Relaxed structures from a DFT study of an adlayer of BH on Pt(111)

They can include metastable forms and reference structures, such as a clean host or a free molecule. Learned potentials proposed many of the starting structures, and made any amorphous part.

A slab (B9H9Pt76), relaxed in rev-vdW-DF2 with the first 38 atoms held:
94
Lattice="12.1874 0 0 -6.0937 10.5546 0 0 0 25" pbc="T T F"
Pt 0 0 6
Pt 4.811 0.555 6
Pt 9.622 1.111 6
Pt 2.245 1.667 6
Pt 7.056 2.222 6
Pt -0.321 2.777 6
Pt 4.49 3.333 6
Pt 9.301 3.889 6
Pt 1.924 4.444 6
Pt 6.735 5 6
Pt -0.641 5.555 6
Pt 4.169 6.111 6
Pt -3.207 6.666 6
Pt 1.604 7.222 6
Pt 6.414 7.777 6
Pt -0.962 8.333 6
Pt 3.849 8.888 6
Pt -3.528 9.444 6
Pt 1.283 9.999 6
Pt 3.207 0.37 8.283
Pt 8.018 0.926 8.283
Pt 0.641 1.481 8.283
Pt 5.452 2.037 8.283
Pt 10.263 2.592 8.283
Pt 2.886 3.148 8.283
Pt 7.697 3.703 8.283
Pt 0.321 4.259 8.283
Pt 5.132 4.814 8.283
Pt -2.245 5.37 8.283
Pt 2.566 5.925 8.283
Pt 7.377 6.481 8.283
Pt 0 7.036 8.283
Pt 4.811 7.592 8.283
Pt -2.566 8.147 8.283
Pt 2.245 8.703 8.283
Pt -5.132 9.258 8.283
Pt -0.321 9.814 8.283
Pt 4.49 10.369 8.283
Pt 1.608 0.183 10.57
Pt 6.416 0.73 10.567
Pt 11.227 1.285 10.568
Pt 3.858 1.854 10.581
Pt 8.652 2.388 10.584
Pt 1.275 2.951 10.585
Pt 6.096 3.509 10.567
Pt -1.276 4.061 10.553
Pt 3.534 4.62 10.566
Pt 8.341 5.174 10.563
Pt 0.981 5.738 10.585
Pt 5.762 6.288 10.585
Pt -1.596 6.842 10.562
Pt 3.215 7.402 10.567
Pt -4.166 7.958 10.556
Pt 0.648 8.507 10.566
Pt 5.465 9.079 10.584
Pt -1.931 9.621 10.582
Pt 2.876 10.169 10.583
Pt 4.812 0.543 12.921
Pt 9.63 1.076 12.91
Pt 2.27 1.657 12.921
Pt 9.306 3.888 12.912
Pt 1.924 4.413 12.917
Pt 6.767 4.992 12.914
Pt -0.626 5.552 12.914
Pt -3.184 6.636 12.918
Pt 6.427 7.746 12.922
Pt -0.961 8.296 12.906
Pt 3.882 8.88 12.918
Pt 7.097 2.205 12.996
Pt -0.314 2.775 13.014
Pt 4.505 3.316 13.007
Pt 4.188 6.097 13.004
Pt 1.618 7.197 13.008
Pt -3.496 9.417 13.004
Pt 1.297 9.981 13.008
Pt -6.076 10.536 13.012
B 1.701 0.242 14.315
B 6.348 0.719 14.311
B 11.134 1.251 14.314
B 6.191 3.583 14.307
B -1.331 4.162 14.276
B 3.437 4.572 14.313
B 3.296 7.479 14.315
B -4.183 7.834 14.277
B 0.544 8.456 14.31
H 1.702 0.288 15.513
H 6.256 0.712 15.506
H 11.095 1.268 15.512
H 6.186 3.637 15.505
H -1.383 4.189 15.475
H 3.395 4.589 15.511
H 3.293 7.526 15.513
H -4.214 7.791 15.476
H 0.49 8.471 15.508

A slab (B9H9Pt76), relaxed in rev-vdW-DF2 with the first 38 atoms held:
94
Lattice="12.1874 0 0 -6.0937 10.5546 0 0 0 25" pbc="T T F"
Pt 0 0 6
Pt 4.811 0.555 6
Pt 9.622 1.111 6
Pt 2.245 1.667 6
Pt 7.056 2.222 6
Pt -0.321 2.777 6
Pt 4.49 3.333 6
Pt 9.301 3.889 6
Pt 1.924 4.444 6
Pt 6.735 5 6
Pt -0.641 5.555 6
Pt 4.169 6.111 6
Pt -3.207 6.666 6
Pt 1.604 7.222 6
Pt 6.414 7.777 6
Pt -0.962 8.333 6
Pt 3.849 8.888 6
Pt -3.528 9.444 6
Pt 1.283 9.999 6
Pt 3.207 0.37 8.283
Pt 8.018 0.926 8.283
Pt 0.641 1.481 8.283
Pt 5.452 2.037 8.283
Pt 10.263 2.592 8.283
Pt 2.886 3.148 8.283
Pt 7.697 3.703 8.283
Pt 0.321 4.259 8.283
Pt 5.132 4.814 8.283
Pt -2.245 5.37 8.283
Pt 2.566 5.925 8.283
Pt 7.377 6.481 8.283
Pt 0 7.036 8.283
Pt 4.811 7.592 8.283
Pt -2.566 8.147 8.283
Pt 2.245 8.703 8.283
Pt -5.132 9.258 8.283
Pt -0.321 9.814 8.283
Pt 4.49 10.369 8.283
Pt 1.608 0.171 10.579
Pt 6.418 0.738 10.579
Pt 11.226 1.279 10.57
Pt 3.844 1.836 10.56
Pt 8.667 2.411 10.581
Pt 1.279 2.947 10.583
Pt 6.097 3.512 10.577
Pt -1.29 4.062 10.584
Pt 3.53 4.617 10.565
Pt 8.349 5.181 10.599
Pt 0.957 5.728 10.55
Pt 5.789 6.282 10.566
Pt -1.596 6.841 10.578
Pt 3.215 7.397 10.565
Pt -4.159 7.943 10.566
Pt 0.646 8.515 10.578
Pt 5.47 9.048 10.578
Pt -1.914 9.623 10.579
Pt 2.888 10.179 10.558
Pt 9.637 1.099 12.931
Pt 7.084 2.232 12.923
Pt -0.309 2.738 12.941
Pt 4.469 3.312 12.909
Pt 1.949 4.441 12.913
Pt 4.18 6.096 12.911
Pt 1.639 7.202 12.911
Pt -0.921 8.347 12.943
Pt 3.869 8.872 12.908
Pt -3.519 9.415 12.905
Pt 4.831 0.551 12.997
Pt 2.252 1.643 13.007
Pt 6.731 4.969 13.007
Pt -0.612 5.535 12.977
Pt -3.156 6.663 13
Pt 6.423 7.768 13.007
Pt 1.303 9.994 12.996
Pt -6.079 10.535 12.951
Pt 9.337 3.867 13.051
B 0.585 1.452 14.308
B 3.888 1.905 14.323
B 7.658 3.613 14.339
B 1.061 5.741 14.272
B 5.686 6.26 14.317
B -4.101 8.03 14.315
B -0.319 9.764 14.332
B 2.986 10.175 14.278
B -2.172 5.391 14.367
H 0.54 1.438 15.508
H 3.917 1.967 15.52
H 7.616 3.586 15.538
H 1.12 5.747 15.472
H 5.648 6.244 15.515
H -4.074 8.069 15.514
H -0.338 9.713 15.53
H 3.045 10.181 15.477
H -2.179 5.419 15.564

A slab (B9H9Pt76), relaxed in rev-vdW-DF2 with the first 38 atoms held:
94
Lattice="12.1874 0 0 -6.0937 10.5546 0 0 0 25" pbc="T T F"
Pt 0 0 6
Pt 4.811 0.555 6
Pt 9.622 1.111 6
Pt 2.245 1.667 6
Pt 7.056 2.222 6
Pt -0.321 2.777 6
Pt 4.49 3.333 6
Pt 9.301 3.889 6
Pt 1.924 4.444 6
Pt 6.735 5 6
Pt -0.641 5.555 6
Pt 4.169 6.111 6
Pt -3.207 6.666 6
Pt 1.604 7.222 6
Pt 6.414 7.777 6
Pt -0.962 8.333 6
Pt 3.849 8.888 6
Pt -3.528 9.444 6
Pt 1.283 9.999 6
Pt 3.207 0.37 8.283
Pt 8.018 0.926 8.283
Pt 0.641 1.481 8.283
Pt 5.452 2.037 8.283
Pt 10.263 2.592 8.283
Pt 2.886 3.148 8.283
Pt 7.697 3.703 8.283
Pt 0.321 4.259 8.283
Pt 5.132 4.814 8.283
Pt -2.245 5.37 8.283
Pt 2.566 5.925 8.283
Pt 7.377 6.481 8.283
Pt 0 7.036 8.283
Pt 4.811 7.592 8.283
Pt -2.566 8.147 8.283
Pt 2.245 8.703 8.283
Pt -5.132 9.258 8.283
Pt -0.321 9.814 8.283
Pt 4.49 10.369 8.283
Pt 1.614 0.184 10.582
Pt 6.412 0.727 10.568
Pt 11.226 1.27 10.555
Pt 3.848 1.853 10.577
Pt 8.653 2.386 10.562
Pt 1.284 2.947 10.574
Pt 6.08 3.509 10.583
Pt -1.287 4.048 10.564
Pt 3.516 4.615 10.6
Pt 8.325 5.165 10.569
Pt 0.962 5.721 10.552
Pt 5.782 6.284 10.603
Pt -1.626 6.825 10.565
Pt 3.229 7.388 10.578
Pt -4.168 7.948 10.569
Pt 0.662 8.508 10.567
Pt 5.462 9.047 10.569
Pt -1.918 9.639 10.563
Pt 2.894 10.158 10.57
Pt -0.957 8.299 12.798
Pt 9.633 1.094 12.922
Pt 7.07 2.18 12.913
Pt -0.364 2.723 12.922
Pt 9.32 3.824 12.928
Pt -0.659 5.54 12.909
Pt 1.614 7.19 12.899
Pt -3.495 9.41 12.911
Pt 6.098 10.535 12.917
Pt 4.802 0.508 12.998
Pt 2.229 1.62 13.003
Pt 4.479 3.313 13.018
Pt 1.885 4.411 13.02
Pt 6.739 4.942 13.016
Pt 4.174 6.069 12.956
Pt -3.188 6.608 13.007
Pt 6.441 7.753 13.011
Pt 3.855 8.823 12.995
Pt 1.284 9.938 12.991
B 6.455 0.759 14.297
B 1.149 2.884 14.315
B 5.101 4.839 14.348
B 8.399 5.037 14.326
B 0.884 5.827 14.272
B -4.059 8.012 14.313
B 5.493 9.117 14.307
B 2.93 10.213 14.296
B 3.839 1.812 14.356
H 6.498 0.852 15.492
H 1.11 2.908 15.514
H 5.08 4.876 15.547
H 8.414 5.014 15.525
H 0.831 5.857 15.471
H -4.056 8.06 15.512
H 5.533 9.203 15.503
H 2.964 10.297 15.492
H 3.857 1.838 15.553

A slab (B9H9Pt76), relaxed in rev-vdW-DF2 with the first 38 atoms held:
94
Lattice="12.1874 0 0 -6.0937 10.5546 0 0 0 25" pbc="T T F"
Pt 0 0 6
Pt 4.811 0.555 6
Pt 9.622 1.111 6
Pt 2.245 1.667 6
Pt 7.056 2.222 6
Pt -0.321 2.777 6
Pt 4.49 3.333 6
Pt 9.301 3.889 6
Pt 1.924 4.444 6
Pt 6.735 5 6
Pt -0.641 5.555 6
Pt 4.169 6.111 6
Pt -3.207 6.666 6
Pt 1.604 7.222 6
Pt 6.414 7.777 6
Pt -0.962 8.333 6
Pt 3.849 8.888 6
Pt -3.528 9.444 6
Pt 1.283 9.999 6
Pt 3.207 0.37 8.283
Pt 8.018 0.926 8.283
Pt 0.641 1.481 8.283
Pt 5.452 2.037 8.283
Pt 10.263 2.592 8.283
Pt 2.886 3.148 8.283
Pt 7.697 3.703 8.283
Pt 0.321 4.259 8.283
Pt 5.132 4.814 8.283
Pt -2.245 5.37 8.283
Pt 2.566 5.925 8.283
Pt 7.377 6.481 8.283
Pt 0 7.036 8.283
Pt 4.811 7.592 8.283
Pt -2.566 8.147 8.283
Pt 2.245 8.703 8.283
Pt -5.132 9.258 8.283
Pt -0.321 9.814 8.283
Pt 4.49 10.369 8.283
Pt 1.603 0.18 10.579
Pt 6.413 0.738 10.582
Pt 11.225 1.288 10.58
Pt 3.84 1.838 10.562
Pt 8.659 2.407 10.579
Pt 1.274 2.95 10.592
Pt 6.093 3.512 10.579
Pt -1.285 4.061 10.572
Pt 3.529 4.62 10.563
Pt 8.345 5.177 10.59
Pt 0.96 5.731 10.555
Pt 5.787 6.285 10.563
Pt -1.585 6.838 10.574
Pt 3.218 7.4 10.567
Pt -4.161 7.953 10.556
Pt 0.644 8.518 10.579
Pt 5.468 9.058 10.578
Pt -1.916 9.626 10.582
Pt 2.884 10.179 10.554
Pt 9.618 1.083 12.916
Pt 7.071 2.243 12.939
Pt 4.469 3.321 12.91
Pt 1.961 4.456 12.914
Pt 4.185 6.104 12.915
Pt -3.159 6.677 12.907
Pt 1.639 7.222 12.908
Pt 3.868 8.877 12.908
Pt -3.52 9.435 12.91
Pt -6.084 10.547 12.95
Pt 4.825 0.556 13.001
Pt 2.247 1.656 13.01
Pt -0.322 2.758 13.007
Pt 9.311 3.884 13.002
Pt 6.739 4.984 13.006
Pt -0.63 5.56 12.995
Pt 6.421 7.78 13.002
Pt -0.938 8.332 12.954
Pt 1.288 9.997 12.999
B 0.618 1.41 14.339
B 3.888 1.915 14.325
B 7.686 3.643 14.339
B 1.081 5.769 14.265
B 5.698 6.275 14.316
B -4.052 7.975 14.267
B -0.334 9.76 14.333
B 2.974 10.172 14.278
B -1.284 4.067 14.357
H 0.596 1.36 15.538
H 3.921 1.977 15.523
H 7.658 3.593 15.537
H 1.142 5.756 15.464
H 5.66 6.266 15.515
H -3.992 7.967 15.467
H -0.351 9.712 15.532
H 3.037 10.184 15.477
H -1.257 4.072 15.555

A slab (B12H12Pt76), relaxed in rev-vdW-DF2 with the first 38 atoms held:
100
Lattice="12.1874 0 0 -6.0937 10.5546 0 0 0 25" pbc="T T F"
Pt 0 0 6
Pt 4.811 0.555 6
Pt 9.622 1.111 6
Pt 2.245 1.667 6
Pt 7.056 2.222 6
Pt -0.321 2.777 6
Pt 4.49 3.333 6
Pt 9.301 3.889 6
Pt 1.924 4.444 6
Pt 6.735 5 6
Pt -0.641 5.555 6
Pt 4.169 6.111 6
Pt -3.207 6.666 6
Pt 1.604 7.222 6
Pt 6.414 7.777 6
Pt -0.962 8.333 6
Pt 3.849 8.888 6
Pt -3.528 9.444 6
Pt 1.283 9.999 6
Pt 3.207 0.37 8.283
Pt 8.018 0.926 8.283
Pt 0.641 1.481 8.283
Pt 5.452 2.037 8.283
Pt 10.263 2.592 8.283
Pt 2.886 3.148 8.283
Pt 7.697 3.703 8.283
Pt 0.321 4.259 8.283
Pt 5.132 4.814 8.283
Pt -2.245 5.37 8.283
Pt 2.566 5.925 8.283
Pt 7.377 6.481 8.283
Pt 0 7.036 8.283
Pt 4.811 7.592 8.283
Pt -2.566 8.147 8.283
Pt 2.245 8.703 8.283
Pt -5.132 9.258 8.283
Pt -0.321 9.814 8.283
Pt 4.49 10.369 8.283
Pt 1.611 0.174 10.563
Pt 6.417 0.74 10.562
Pt 11.241 1.285 10.597
Pt 3.849 1.844 10.619
Pt 8.651 2.415 10.597
Pt 1.284 2.95 10.567
Pt 6.09 3.514 10.566
Pt -1.287 4.061 10.57
Pt 3.523 4.619 10.562
Pt 8.339 5.186 10.568
Pt 0.953 5.718 10.597
Pt 5.764 6.278 10.6
Pt -1.595 6.843 10.569
Pt 3.208 7.405 10.569
Pt -4.151 7.955 10.597
Pt 0.639 8.524 10.598
Pt 5.45 9.062 10.572
Pt -1.919 9.627 10.566
Pt 2.892 10.177 10.571
Pt 9.635 1.113 12.912
Pt 1.595 7.204 12.912
Pt 6.432 7.749 12.916
Pt 4.823 0.544 12.99
Pt 2.252 1.645 12.991
Pt 7.061 2.22 12.988
Pt -0.329 2.745 12.982
Pt 4.489 3.319 12.987
Pt 9.294 3.865 13.005
Pt 1.918 4.423 12.984
Pt 6.734 5.007 12.983
Pt -0.623 5.534 13.008
Pt 4.166 6.094 12.992
Pt -3.202 6.666 13.008
Pt -0.934 8.313 12.982
Pt 3.855 8.873 13.034
Pt -3.511 9.422 12.986
Pt 1.293 9.994 12.992
Pt 6.105 10.532 12.995
B 1.277 2.939 14.344
B 6.094 3.521 14.344
B 3.521 4.613 14.348
B 3.08 7.338 14.329
B 5.571 8.969 14.331
B -1.903 9.606 14.344
B 2.915 10.313 14.329
B 1.616 0.159 14.35
B 6.427 0.736 14.35
B -1.288 4.012 14.355
B 8.31 5.201 14.356
B -1.553 6.85 14.357
H 1.621 0.152 15.548
H 6.432 0.741 15.548
H 1.278 2.943 15.541
H 6.097 3.52 15.542
H 3.515 4.611 15.545
H 3.029 7.321 15.527
H 5.612 8.932 15.528
H -1.906 9.603 15.541
H 2.925 10.366 15.526
H -1.278 4.042 15.552
H 8.333 5.176 15.553
H -1.583 6.844 15.554

A slab (B12H12Pt76), relaxed in rev-vdW-DF2 with the first 38 atoms held:
100
Lattice="12.1874 0 0 -6.0937 10.5546 0 0 0 25" pbc="T T F"
Pt 0 0 6
Pt 4.811 0.555 6
Pt 9.622 1.111 6
Pt 2.245 1.667 6
Pt 7.056 2.222 6
Pt -0.321 2.777 6
Pt 4.49 3.333 6
Pt 9.301 3.889 6
Pt 1.924 4.444 6
Pt 6.735 5 6
Pt -0.641 5.555 6
Pt 4.169 6.111 6
Pt -3.207 6.666 6
Pt 1.604 7.222 6
Pt 6.414 7.777 6
Pt -0.962 8.333 6
Pt 3.849 8.888 6
Pt -3.528 9.444 6
Pt 1.283 9.999 6
Pt 3.207 0.37 8.283
Pt 8.018 0.926 8.283
Pt 0.641 1.481 8.283
Pt 5.452 2.037 8.283
Pt 10.263 2.592 8.283
Pt 2.886 3.148 8.283
Pt 7.697 3.703 8.283
Pt 0.321 4.259 8.283
Pt 5.132 4.814 8.283
Pt -2.245 5.37 8.283
Pt 2.566 5.925 8.283
Pt 7.377 6.481 8.283
Pt 0 7.036 8.283
Pt 4.811 7.592 8.283
Pt -2.566 8.147 8.283
Pt 2.245 8.703 8.283
Pt -5.132 9.258 8.283
Pt -0.321 9.814 8.283
Pt 4.49 10.369 8.283
Pt 1.611 0.183 10.595
Pt 6.406 0.746 10.573
Pt 11.227 1.287 10.608
Pt 3.839 1.848 10.598
Pt 8.656 2.402 10.564
Pt 1.283 2.95 10.585
Pt 6.088 3.528 10.597
Pt -1.29 4.052 10.599
Pt 3.533 4.62 10.604
Pt 8.34 5.179 10.569
Pt 0.969 5.712 10.572
Pt 5.778 6.303 10.564
Pt -1.596 6.84 10.56
Pt 3.215 7.4 10.557
Pt -4.156 7.955 10.599
Pt 0.627 8.508 10.574
Pt 5.456 9.079 10.601
Pt -1.928 9.632 10.569
Pt 2.893 10.183 10.559
Pt 1.603 7.207 12.886
Pt 1.294 9.982 12.897
Pt 4.832 0.548 12.992
Pt 9.644 1.086 12.982
Pt 2.239 1.671 13.049
Pt 7.069 2.216 12.984
Pt -0.322 2.771 13.04
Pt 4.516 3.31 13.03
Pt 9.309 3.858 12.977
Pt 1.938 4.437 13.031
Pt 6.74 5.005 12.981
Pt -0.614 5.557 12.959
Pt 4.172 6.084 12.972
Pt -3.166 6.646 12.986
Pt 6.429 7.769 12.994
Pt -0.935 8.346 12.987
Pt 3.851 8.863 12.99
Pt -3.51 9.44 13.007
Pt 6.107 10.525 13.032
B 8.675 2.373 14.346
B 8.355 5.167 14.332
B 5.764 6.294 14.347
B -1.52 6.841 14.342
B 3.104 7.344 14.296
B 2.812 10.148 14.3
B 0.599 1.452 14.391
B 5.516 1.985 14.373
B 2.931 3.169 14.388
B 0.287 4.316 14.37
B -5.093 9.197 14.378
B -1.901 9.653 14.366
H 8.652 2.37 15.543
H 8.356 5.166 15.53
H 5.765 6.309 15.545
H -1.544 6.828 15.54
H 3.047 7.349 15.494
H 2.719 10.136 15.496
H 0.626 1.46 15.589
H 5.522 1.966 15.571
H 2.911 3.151 15.585
H 0.289 4.321 15.567
H -5.074 9.19 15.576
H -1.912 9.638 15.564

A slab (B12H12Pt76), relaxed in rev-vdW-DF2 with the first 38 atoms held:
100
Lattice="12.1874 0 0 -6.0937 10.5546 0 0 0 25" pbc="T T F"
Pt 0 0 6
Pt 4.811 0.555 6
Pt 9.622 1.111 6
Pt 2.245 1.667 6
Pt 7.056 2.222 6
Pt -0.321 2.777 6
Pt 4.49 3.333 6
Pt 9.301 3.889 6
Pt 1.924 4.444 6
Pt 6.735 5 6
Pt -0.641 5.555 6
Pt 4.169 6.111 6
Pt -3.207 6.666 6
Pt 1.604 7.222 6
Pt 6.414 7.777 6
Pt -0.962 8.333 6
Pt 3.849 8.888 6
Pt -3.528 9.444 6
Pt 1.283 9.999 6
Pt 3.207 0.37 8.283
Pt 8.018 0.926 8.283
Pt 0.641 1.481 8.283
Pt 5.452 2.037 8.283
Pt 10.263 2.592 8.283
Pt 2.886 3.148 8.283
Pt 7.697 3.703 8.283
Pt 0.321 4.259 8.283
Pt 5.132 4.814 8.283
Pt -2.245 5.37 8.283
Pt 2.566 5.925 8.283
Pt 7.377 6.481 8.283
Pt 0 7.036 8.283
Pt 4.811 7.592 8.283
Pt -2.566 8.147 8.283
Pt 2.245 8.703 8.283
Pt -5.132 9.258 8.283
Pt -0.321 9.814 8.283
Pt 4.49 10.369 8.283
Pt 1.606 0.172 10.571
Pt 6.419 0.738 10.576
Pt 11.216 1.285 10.575
Pt 3.861 1.85 10.583
Pt 8.66 2.398 10.576
Pt 1.289 2.958 10.564
Pt 6.095 3.525 10.606
Pt -1.298 4.078 10.597
Pt 3.546 4.629 10.605
Pt 8.336 5.181 10.566
Pt 0.968 5.724 10.564
Pt 5.781 6.301 10.566
Pt -1.599 6.847 10.568
Pt 3.21 7.397 10.566
Pt -4.16 7.957 10.601
Pt 0.639 8.49 10.599
Pt 5.447 9.069 10.604
Pt -1.919 9.628 10.565
Pt 2.893 10.183 10.574
Pt 2.262 1.673 12.928
Pt -0.306 2.765 12.896
Pt 1.294 9.97 12.904
Pt 4.846 0.544 12.99
Pt 7.065 2.215 12.989
Pt 9.313 3.872 12.992
Pt 1.94 4.412 12.981
Pt 6.738 5.004 12.983
Pt -0.624 5.526 12.984
Pt 4.195 6.095 12.975
Pt -3.179 6.651 12.972
Pt 1.602 7.187 13.004
Pt 6.444 7.786 13.018
Pt -0.949 8.342 12.999
Pt 3.848 8.864 12.983
Pt -3.506 9.46 12.999
Pt -6.053 10.544 12.992
Pt 9.653 1.093 13.059
Pt 4.506 3.312 13.064
B -0.772 1.373 14.337
B 2.821 3.078 14.345
B 8.351 5.181 14.337
B -1.573 6.844 14.34
B 3.219 7.376 14.341
B 2.774 10.102 14.327
B 5.504 1.982 14.382
B 8.62 2.429 14.374
B 0.974 5.654 14.356
B 5.785 6.298 14.357
B -5.093 9.27 14.377
B -1.911 9.67 14.369
H -0.741 1.435 15.534
H 2.769 3.006 15.541
H 8.345 5.192 15.535
H -1.583 6.838 15.538
H 3.225 7.373 15.539
H 2.7 10.074 15.524
H 5.511 1.954 15.58
H 8.596 2.446 15.571
H 0.993 5.665 15.554
H 5.789 6.312 15.555
H -5.097 9.271 15.575
H -1.919 9.662 15.567

A slab (B12H12Pt76), relaxed in rev-vdW-DF2 with the first 38 atoms held:
100
Lattice="12.1874 0 0 -6.0937 10.5546 0 0 0 25" pbc="T T F"
Pt 0 0 6
Pt 4.811 0.555 6
Pt 9.622 1.111 6
Pt 2.245 1.667 6
Pt 7.056 2.222 6
Pt -0.321 2.777 6
Pt 4.49 3.333 6
Pt 9.301 3.889 6
Pt 1.924 4.444 6
Pt 6.735 5 6
Pt -0.641 5.555 6
Pt 4.169 6.111 6
Pt -3.207 6.666 6
Pt 1.604 7.222 6
Pt 6.414 7.777 6
Pt -0.962 8.333 6
Pt 3.849 8.888 6
Pt -3.528 9.444 6
Pt 1.283 9.999 6
Pt 3.207 0.37 8.283
Pt 8.018 0.926 8.283
Pt 0.641 1.481 8.283
Pt 5.452 2.037 8.283
Pt 10.263 2.592 8.283
Pt 2.886 3.148 8.283
Pt 7.697 3.703 8.283
Pt 0.321 4.259 8.283
Pt 5.132 4.814 8.283
Pt -2.245 5.37 8.283
Pt 2.566 5.925 8.283
Pt 7.377 6.481 8.283
Pt 0 7.036 8.283
Pt 4.811 7.592 8.283
Pt -2.566 8.147 8.283
Pt 2.245 8.703 8.283
Pt -5.132 9.258 8.283
Pt -0.321 9.814 8.283
Pt 4.49 10.369 8.283
Pt 1.605 0.175 10.575
Pt 6.418 0.747 10.572
Pt 11.224 1.292 10.585
Pt 3.858 1.854 10.583
Pt 8.663 2.399 10.576
Pt 1.282 2.954 10.578
Pt 6.095 3.533 10.603
Pt -1.294 4.064 10.6
Pt 3.535 4.625 10.605
Pt 8.34 5.185 10.568
Pt 0.97 5.715 10.577
Pt 5.78 6.305 10.568
Pt -1.593 6.843 10.565
Pt 3.216 7.402 10.557
Pt -4.156 7.956 10.603
Pt 0.632 8.511 10.574
Pt 5.452 9.076 10.606
Pt -1.922 9.632 10.566
Pt 2.901 10.19 10.575
Pt 2.273 1.676 12.93
Pt 1.605 7.206 12.892
Pt 1.298 9.983 12.899
Pt 4.849 0.547 12.988
Pt 7.065 2.22 12.98
Pt -0.307 2.783 12.996
Pt 4.518 3.322 13.049
Pt 9.294 3.877 12.982
Pt 1.945 4.431 13.039
Pt 6.74 5.023 12.985
Pt -0.602 5.556 12.979
Pt 4.178 6.088 12.971
Pt -3.158 6.659 12.99
Pt 6.442 7.793 13.015
Pt -0.931 8.345 12.991
Pt 3.849 8.855 13.001
Pt -3.501 9.46 13
Pt -6.049 10.551 12.996
Pt 9.66 1.094 13.059
B 2.876 3.057 14.349
B 8.352 5.194 14.34
B 3.104 7.326 14.303
B 2.776 10.098 14.326
B 11.38 1.303 14.387
B 5.508 1.986 14.376
B 8.614 2.428 14.368
B 0.295 4.267 14.372
B 5.764 6.315 14.352
B -1.515 6.845 14.352
B -5.087 9.271 14.379
B -1.901 9.663 14.364
H 2.825 2.959 15.543
H 8.351 5.195 15.538
H -1.542 6.836 15.55
H 3.045 7.328 15.5
H 2.696 10.07 15.522
H 11.388 1.311 15.584
H 5.515 1.96 15.573
H 8.59 2.45 15.565
H 0.283 4.255 15.57
H 5.763 6.326 15.55
H -5.086 9.267 15.577
H -1.907 9.652 15.562

A slab (B15H15Pt76), relaxed in rev-vdW-DF2 with the first 38 atoms held:
106
Lattice="12.1874 0 0 -6.0937 10.5546 0 0 0 25" pbc="T T F"
Pt 0 0 6
Pt 4.811 0.555 6
Pt 9.622 1.111 6
Pt 2.245 1.667 6
Pt 7.056 2.222 6
Pt -0.321 2.777 6
Pt 4.49 3.333 6
Pt 9.301 3.889 6
Pt 1.924 4.444 6
Pt 6.735 5 6
Pt -0.641 5.555 6
Pt 4.169 6.111 6
Pt -3.207 6.666 6
Pt 1.604 7.222 6
Pt 6.414 7.777 6
Pt -0.962 8.333 6
Pt 3.849 8.888 6
Pt -3.528 9.444 6
Pt 1.283 9.999 6
Pt 3.207 0.37 8.283
Pt 8.018 0.926 8.283
Pt 0.641 1.481 8.283
Pt 5.452 2.037 8.283
Pt 10.263 2.592 8.283
Pt 2.886 3.148 8.283
Pt 7.697 3.703 8.283
Pt 0.321 4.259 8.283
Pt 5.132 4.814 8.283
Pt -2.245 5.37 8.283
Pt 2.566 5.925 8.283
Pt 7.377 6.481 8.283
Pt 0 7.036 8.283
Pt 4.811 7.592 8.283
Pt -2.566 8.147 8.283
Pt 2.245 8.703 8.283
Pt -5.132 9.258 8.283
Pt -0.321 9.814 8.283
Pt 4.49 10.369 8.283
Pt 1.602 0.182 10.591
Pt 6.412 0.746 10.594
Pt 11.237 1.296 10.567
Pt 3.858 1.852 10.592
Pt 8.654 2.412 10.566
Pt 1.289 2.963 10.618
Pt 6.096 3.514 10.589
Pt -1.277 4.083 10.57
Pt 3.534 4.62 10.565
Pt 8.341 5.189 10.614
Pt 0.959 5.744 10.574
Pt 5.782 6.305 10.565
Pt -1.603 6.85 10.569
Pt 3.212 7.403 10.584
Pt -4.173 7.971 10.588
Pt 0.633 8.524 10.586
Pt 5.457 9.078 10.595
Pt -1.932 9.642 10.581
Pt 2.891 10.194 10.588
Pt 4.819 0.543 13.043
Pt 9.62 1.113 12.97
Pt 2.229 1.672 12.998
Pt 7.072 2.201 13.021
Pt -0.308 2.779 12.993
Pt 4.496 3.328 13.03
Pt 9.312 3.897 12.996
Pt 1.923 4.438 12.985
Pt 6.757 4.999 12.988
Pt -0.621 5.555 13.016
Pt 4.163 6.093 12.966
Pt -3.21 6.643 12.994
Pt 1.604 7.223 12.996
Pt 6.381 7.766 13.022
Pt -0.969 8.319 12.969
Pt 3.804 8.867 12.989
Pt -3.552 9.433 13.039
Pt 1.292 9.967 12.987
Pt 6.058 10.542 13.027
B 1.582 0.253 14.389
B 6.493 0.646 14.389
B 11.193 1.336 14.365
B 3.775 1.86 14.392
B 8.707 2.418 14.364
B 6.155 3.562 14.379
B -1.28 4.048 14.369
B 3.477 4.672 14.366
B 1.039 5.766 14.374
B 5.746 6.24 14.361
B -1.623 6.863 14.362
B -4.169 7.873 14.383
B 2.229 8.686 14.387
B 5.315 9.051 14.386
B -1.885 9.568 14.383
H 1.584 0.242 15.585
H 6.503 0.649 15.586
H 11.167 1.351 15.561
H 3.781 1.847 15.588
H 8.731 2.407 15.56
H 6.142 3.558 15.575
H -1.284 4.04 15.566
H 3.486 4.695 15.562
H 1.042 5.77 15.571
H 5.715 6.217 15.556
H -1.623 6.886 15.558
H -4.173 7.874 15.579
H 2.225 8.685 15.585
H 5.315 9.047 15.582
H -1.881 9.542 15.578
